Relaxed structures: MoRu4Al3

In MoRu4Al3, one Ru atom in 16 was replaced by Cu, Ag or Ir. All runs used one cell of 32 atoms, in which the atoms and the lattice relaxed.

MoRu4Al3 (I4/mmm), relaxed in PBEsol (our DFT code):
{"group": "I4/mmm", "cell": {"a": 4.245, "c": 11.999}, "sites": [["Al", "2b", 0, 0, 0.5], ["Al", "4e", 0, 0, 0.2516], ["Mo", "2a", 0, 0, 0], ["Ru", "8g", 0, 0.5, 0.1258]]}

MoRu4Al3 (I4/mmm), relaxed in SG4 (VASP):
{"group": "I4/mmm", "cell": {"a": 4.245, "c": 12.0}, "sites": [["Al", "2b", 0, 0, 0.5], ["Al", "4e", 0, 0, 0.2515], ["Mo", "2a", 0, 0, 0], ["Ru", "8g", 0, 0.5, 0.1259]]}

MoRu4Al3 (I4/mmm), relaxed in HSE06 (our DFT code):
{"group": "I4/mmm", "cell": {"a": 4.238, "c": 11.993}, "sites": [["Al", "2b", 0, 0, 0.5], ["Al", "4e", 0, 0, 0.2519], ["Mo", "2a", 0, 0, 0], ["Ru", "8g", 0, 0.5, 0.1253]]}

Cu substituting for Ru in MoRu4Al3 (I4/mmm), 1 in 16, relaxed in r2SCAN (our DFT code):
32
Lattice="-4.2598 4.2657 0 -4.2598 -4.2657 0 0 4.2657 12.0054" pbc="T T T"
Mo -4.261 0 0.012
Mo -4.258 4.266 0.012
Ru -4.26 -2.133 1.501
Ru -6.39 0 1.506
Ru -2.13 0 1.511
Ru -4.26 2.133 1.501
Al -4.252 0 3.02
Al -6.39 2.145 2.958
Al -2.13 2.121 2.958
Al -4.267 4.266 3.02
Ru -4.26 -2.133 4.496
Ru -6.39 0 4.504
Ru -2.13 0 4.542
Ru -4.26 2.133 4.496
Al -4.25 0 6.009
Mo -6.39 2.105 5.967
Mo -2.13 2.16 5.967
Al -4.27 4.266 6.009
Ru -4.26 2.133 7.496
Ru -2.13 4.266 7.516
Ru -4.26 6.399 7.496
Cu -6.39 4.266 7.57
Al -4.303 0 9.005
Al -6.39 2.105 9.045
Al -2.13 2.161 9.045
Al -4.217 4.266 9.005
Ru -6.39 4.266 10.449
Ru -4.26 2.133 10.482
Ru -2.13 4.266 10.518
Ru -4.26 6.399 10.482
Al -6.39 2.139 11.995
Al -6.39 6.393 11.995

Cu substituting for Ru in MoRu4Al3 (I4/mmm), 1 in 16, relaxed in PBEsol (our DFT code):
32
Lattice="-4.2458 4.2516 0 -4.2458 -4.2516 0 0 4.2516 11.9669" pbc="T T T"
Mo -4.247 0 0.013
Mo -4.245 4.252 0.013
Ru -4.246 -2.126 1.497
Ru -6.369 0 1.504
Ru -2.123 0 1.508
Ru -4.246 2.126 1.497
Al -4.238 0 3.007
Al -6.369 2.138 2.954
Al -2.123 2.113 2.954
Al -4.254 4.252 3.007
Ru -4.246 -2.126 4.48
Ru -6.369 0 4.486
Ru -2.123 0 4.526
Ru -4.246 2.126 4.48
Mo -6.369 2.095 5.949
Mo -2.123 2.156 5.949
Al -4.233 0 5.991
Al -4.258 4.252 5.991
Ru -4.246 2.126 7.473
Cu -6.369 4.252 7.543
Ru -2.123 4.252 7.494
Ru -4.246 6.377 7.473
Al -4.282 0 8.978
Al -6.369 2.105 9.008
Al -2.123 2.147 9.008
Al -4.21 4.252 8.978
Ru -4.246 2.126 10.447
Ru -6.369 4.252 10.42
Ru -4.246 6.377 10.447
Ru -2.123 4.252 10.481
Al -6.369 2.131 11.957
Al -6.369 6.372 11.957

Cu substituting for Ru in MoRu4Al3 (I4/mmm), 1 in 16, relaxed in SG4 (VASP):
32
Lattice="-4.2464 4.2523 0 -4.2464 -4.2523 0 0 4.2523 11.9676" pbc="T T T"
Mo -4.248 0 0.013
Mo -4.245 4.252 0.013
Ru -4.246 -2.126 1.498
Ru -6.37 0 1.505
Ru -2.123 0 1.507
Ru -4.246 2.126 1.498
Al -4.239 0 3.006
Al -6.37 2.139 2.955
Al -2.123 2.114 2.955
Al -4.254 4.252 3.006
Ru -4.246 -2.126 4.48
Ru -6.37 0 4.486
Ru -2.123 0 4.524
Ru -4.246 2.126 4.48
Mo -6.37 2.097 5.95
Mo -2.123 2.156 5.95
Al -4.235 0 5.99
Al -4.258 4.252 5.99
Ru -4.246 2.126 7.474
Cu -6.37 4.252 7.543
Ru -2.123 4.252 7.494
Ru -4.246 6.378 7.474
Al -4.283 0 8.979
Al -6.37 2.104 9.009
Al -2.123 2.148 9.009
Al -4.21 4.252 8.979
Ru -4.246 2.126 10.448
Ru -6.37 4.252 10.422
Ru -4.246 6.378 10.448
Ru -2.123 4.252 10.482
Al -6.37 2.132 11.958
Al -6.37 6.373 11.958

Cu substituting for Ru in MoRu4Al3 (I4/mmm), 1 in 16, relaxed in HSE06 (our DFT code):
32
Lattice="-4.2415 4.2499 0 -4.2415 -4.2499 0 0 4.2499 11.9569" pbc="T T T"
Mo -4.244 0 0.015
Mo -4.239 4.25 0.015
Ru -4.241 -2.125 1.488
Ru -6.362 0 1.492
Ru -2.121 0 1.498
Ru -4.241 2.125 1.488
Al -6.362 2.137 2.944
Al -2.121 2.113 2.944
Al -4.233 0 3.004
Al -4.25 4.25 3.004
Ru -4.241 -2.125 4.481
Ru -6.362 0 4.491
Ru -2.121 0 4.528
Ru -4.241 2.125 4.481
Mo -6.362 2.094 5.935
Mo -2.121 2.156 5.935
Al -4.234 0 5.979
Al -4.249 4.25 5.979
Ru -4.241 2.125 7.462
Cu -6.362 4.25 7.537
Ru -2.121 4.25 7.477
Ru -4.241 6.375 7.462
Al -4.3 0 8.978
Al -6.362 2.083 9.016
Al -2.121 2.167 9.016
Al -4.183 4.25 8.978
Ru -4.241 2.125 10.447
Ru -6.362 4.25 10.407
Ru -4.241 6.375 10.447
Ru -2.121 4.25 10.487
Al -6.362 2.131 11.947
Al -6.362 6.369 11.947

Ag substituting for Ru in MoRu4Al3 (I4/mmm), 1 in 16, relaxed in r2SCAN (our DFT code):
32
Lattice="-4.2699 4.2806 0 -4.2699 -4.2806 0 0 4.2806 12.0598" pbc="T T T"
Al -6.405 -2.134 0.001
Mo -8.525 0 0.024
Mo -4.284 0 0.024
Al -6.405 2.134 0.001
Ru -4.27 -2.14 1.507
Ru -6.405 0 1.522
Ru -2.135 0 1.511
Ru -4.27 2.14 1.507
Al -4.249 0 3.021
Al -2.135 2.116 2.956
Al -6.405 2.165 2.956
Al -4.29 4.281 3.021
Ru -4.27 -2.14 4.5
Ru -6.405 0 4.493
Ru -2.135 0 4.55
Ru -4.27 2.14 4.5
Al -4.279 0 6.005
Mo -6.405 2.077 5.952
Mo -2.135 2.204 5.952
Al -4.261 4.281 6.005
Ru -4.27 2.14 7.521
Ru -2.135 4.281 7.538
Ru -4.27 6.421 7.521
Ag -6.405 4.281 7.635
Al -4.358 0 9.078
Al -6.405 2.069 9.12
Al -2.135 2.211 9.12
Al -4.182 4.281 9.078
Ru -4.27 2.14 10.546
Ru -6.405 4.281 10.527
Ru -4.27 6.421 10.546
Ru -2.135 4.281 10.595

Ag substituting for Ru in MoRu4Al3 (I4/mmm), 1 in 16, relaxed in PBEsol (our DFT code):
32
Lattice="-4.255 4.2658 0 -4.255 -4.2658 0 0 4.2658 12.0213" pbc="T T T"
Al -6.383 -2.127 0.001
Mo -8.494 0 0.025
Mo -4.271 0 0.025
Al -6.383 2.127 0.001
Ru -4.255 -2.133 1.504
Ru -6.383 0 1.522
Ru -2.128 0 1.507
Ru -4.255 2.133 1.504
Al -4.232 0 3.008
Al -2.128 2.106 2.952
Al -6.383 2.16 2.952
Al -4.278 4.266 3.008
Ru -4.255 -2.133 4.486
Ru -6.383 0 4.472
Ru -2.128 0 4.536
Ru -4.255 2.133 4.486
Mo -6.383 2.062 5.932
Mo -2.128 2.203 5.932
Al -4.261 0 5.989
Al -4.249 4.266 5.989
Ru -4.255 2.133 7.499
Ru -2.128 4.266 7.516
Ru -4.255 6.399 7.499
Ag -6.383 4.266 7.604
Al -4.335 0 9.051
Al -6.383 2.069 9.084
Al -2.128 2.197 9.084
Al -4.175 4.266 9.051
Ru -4.255 2.133 10.512
Ru -6.383 4.266 10.495
Ru -4.255 6.399 10.512
Ru -2.128 4.266 10.56

Ag substituting for Ru in MoRu4Al3 (I4/mmm), 1 in 16, relaxed in SG4 (VASP):
32
Lattice="-4.2555 4.2663 0 -4.2555 -4.2663 0 0 4.2663 12.02" pbc="T T T"
Al -6.383 -2.127 0.001
Mo -8.496 0 0.024
Mo -4.27 0 0.024
Al -6.383 2.127 0.001
Ru -4.256 -2.133 1.504
Ru -6.383 0 1.521
Ru -2.128 0 1.507
Ru -4.256 2.133 1.504
Al -4.234 0 3.007
Al -2.128 2.107 2.953
Al -6.383 2.159 2.953
Al -4.277 4.266 3.007
Ru -4.256 -2.133 4.485
Ru -6.383 0 4.472
Ru -2.128 0 4.534
Ru -4.256 2.133 4.485
Mo -6.383 2.065 5.933
Mo -2.128 2.201 5.933
Al -4.263 0 5.988
Al -4.248 4.266 5.988
Ru -4.256 2.133 7.499
Ru -2.128 4.266 7.515
Ru -4.256 6.399 7.499
Ag -6.383 4.266 7.602
Al -4.335 0 9.05
Al -6.383 2.07 9.082
Al -2.128 2.197 9.082
Al -4.177 4.266 9.05
Ru -4.256 2.133 10.511
Ru -6.383 4.266 10.494
Ru -4.256 6.399 10.511
Ru -2.128 4.266 10.558

Ag substituting for Ru in MoRu4Al3 (I4/mmm), 1 in 16, relaxed in HSE06 (our DFT code):
32
Lattice="-4.252 4.2638 0 -4.252 -4.2638 0 0 4.2638 12.005" pbc="T T T"
Al -6.378 -2.126 0.001
Mo -8.491 0 0.026
Mo -4.265 0 0.026
Al -6.378 2.126 0.001
Ru -4.252 -2.132 1.494
Ru -6.378 0 1.505
Ru -2.126 0 1.499
Ru -4.252 2.132 1.494
Al -2.126 2.109 2.941
Al -6.378 2.155 2.941
Al -4.232 0 3.003
Al -4.271 4.264 3.003
Ru -4.252 -2.132 4.486
Ru -6.378 0 4.482
Ru -2.126 0 4.533
Ru -4.252 2.132 4.486
Mo -6.378 2.069 5.92
Mo -2.126 2.195 5.92
Al -4.265 0 5.975
Al -4.239 4.264 5.975
Ru -4.252 2.132 7.484
Ru -2.126 4.264 7.497
Ru -4.252 6.396 7.484
Ag -6.378 4.264 7.596
Al -4.349 0 9.045
Al -4.155 4.264 9.045
Al -6.378 2.053 9.083
Al -2.126 2.211 9.083
Ru -4.252 2.132 10.505
Ru -6.378 4.264 10.48
Ru -4.252 6.396 10.505
Ru -2.126 4.264 10.552

Ir substituting for Ru in MoRu4Al3 (I4/mmm), 1 in 16, relaxed in r2SCAN (our DFT code):
32
Lattice="-4.2565 4.263 0 -4.2565 -4.263 0 0 4.263 12.0452" pbc="T T T"
Al -6.385 -2.13 0
Mo -4.258 0 0.001
Al -6.385 2.13 0
Mo -4.255 4.263 0.001
Ru -4.257 -2.132 1.514
Ru -6.385 0 1.516
Ru -2.128 0 1.517
Ru -4.257 2.132 1.514
Al -4.25 0 3.026
Al -6.385 2.141 2.974
Al -2.128 2.122 2.974
Al -4.263 4.263 3.026
Ru -4.257 -2.132 4.511
Ru -6.385 0 4.503
Ru -2.128 0 4.526
Ru -4.257 2.132 4.511
Al -4.251 0 6.029
Mo -6.385 2.095 5.99
Mo -2.128 2.168 5.99
Al -4.262 4.263 6.029
Ru -4.257 2.132 7.536
Ru -2.128 4.263 7.532
Ru -4.257 6.395 7.536
Ir -6.385 4.263 7.555
Al -4.272 0 9.024
Al -4.241 4.263 9.024
Al -6.385 2.121 9.068
Al -2.128 2.142 9.068
Ru -4.257 2.132 10.534
Ru -6.385 4.263 10.528
Ru -2.128 4.263 10.542
Ru -4.257 6.395 10.534

Ir substituting for Ru in MoRu4Al3 (I4/mmm), 1 in 16, relaxed in PBEsol (our DFT code):
32
Lattice="-4.2431 4.25 0 -4.2431 -4.25 0 0 4.25 12.004" pbc="T T T"
Al -6.365 -2.123 0
Mo -8.484 0 0.002
Mo -4.245 0 0.002
Al -6.365 2.123 0
Ru -4.243 -2.125 1.51
Ru -6.365 0 1.512
Ru -2.122 0 1.512
Ru -4.243 2.125 1.51
Al -4.235 0 3.012
Al -6.365 2.135 2.969
Al -2.122 2.115 2.969
Al -4.251 4.25 3.012
Ru -4.243 -2.125 4.494
Ru -6.365 0 4.484
Ru -2.122 0 4.511
Ru -4.243 2.125 4.494
Al -4.237 0 6.009
Mo -6.365 2.085 5.968
Mo -2.122 2.165 5.968
Al -4.249 4.25 6.009
Ru -4.243 2.125 7.51
Ir -6.365 4.25 7.53
Ru -2.122 4.25 7.509
Ru -4.243 6.375 7.51
Al -4.258 0 8.997
Al -6.365 2.115 9.032
Al -2.122 2.135 9.032
Al -4.229 4.25 8.997
Ru -4.243 2.125 10.497
Ru -6.365 4.25 10.493
Ru -2.122 4.25 10.506
Ru -4.243 6.375 10.497

Ir substituting for Ru in MoRu4Al3 (I4/mmm), 1 in 16, relaxed in SG4 (VASP):
32
Lattice="-4.2437 4.2504 0 -4.2437 -4.2504 0 0 4.2504 12.0036" pbc="T T T"
Al -6.366 -2.123 0
Mo -8.486 0 0.002
Mo -4.245 0 0.002
Al -6.366 2.123 0
Ru -4.244 -2.125 1.51
Ru -6.366 0 1.512
Ru -2.122 0 1.512
Ru -4.244 2.125 1.51
Al -4.236 0 3.011
Al -6.366 2.135 2.97
Al -2.122 2.115 2.97
Al -4.251 4.25 3.011
Ru -4.244 -2.125 4.493
Ru -6.366 0 4.484
Ru -2.122 0 4.51
Ru -4.244 2.125 4.493
Al -4.239 0 6.008
Mo -6.366 2.086 5.969
Mo -2.122 2.164 5.969
Al -4.249 4.25 6.008
Ru -4.244 2.125 7.51
Ir -6.366 4.25 7.528
Ru -2.122 4.25 7.509
Ru -4.244 6.376 7.51
Al -4.258 0 8.997
Al -6.366 2.115 9.032
Al -2.122 2.135 9.032
Al -4.229 4.25 8.997
Ru -4.244 2.125 10.497
Ru -6.366 4.25 10.492
Ru -2.122 4.25 10.505
Ru -4.244 6.376 10.497

Ir substituting for Ru in MoRu4Al3 (I4/mmm), 1 in 16, relaxed in HSE06 (our DFT code):
32
Lattice="-4.2371 4.243 0 -4.2371 -4.243 0 0 4.243 11.9964" pbc="T T T"
Al -6.356 -2.12 0.001
Mo -8.473 0 0.002
Mo -4.239 0 0.002
Al -6.356 2.12 0.001
Ru -4.237 -2.121 1.503
Ru -6.356 0 1.503
Ru -2.119 0 1.505
Ru -4.237 2.121 1.503
Al -4.231 0 3.012
Al -6.356 2.13 2.962
Al -2.119 2.113 2.962
Al -4.243 4.243 3.012
Ru -4.237 -2.121 4.499
Ru -6.356 0 4.491
Ru -2.119 0 4.512
Ru -4.237 2.121 4.499
Al -4.235 0 6.003
Mo -6.356 2.087 5.964
Mo -2.119 2.156 5.964
Al -4.239 4.243 6.003
Ru -4.237 2.121 7.501
Ir -6.356 4.243 7.519
Ru -2.119 4.243 7.494
Ru -4.237 6.364 7.501
Al -4.256 0 8.991
Al -6.356 2.108 9.032
Al -2.119 2.135 9.032
Al -4.218 4.243 8.991
Ru -4.237 2.121 10.497
Ru -6.356 4.243 10.488
Ru -2.119 4.243 10.505
Ru -4.237 6.364 10.497
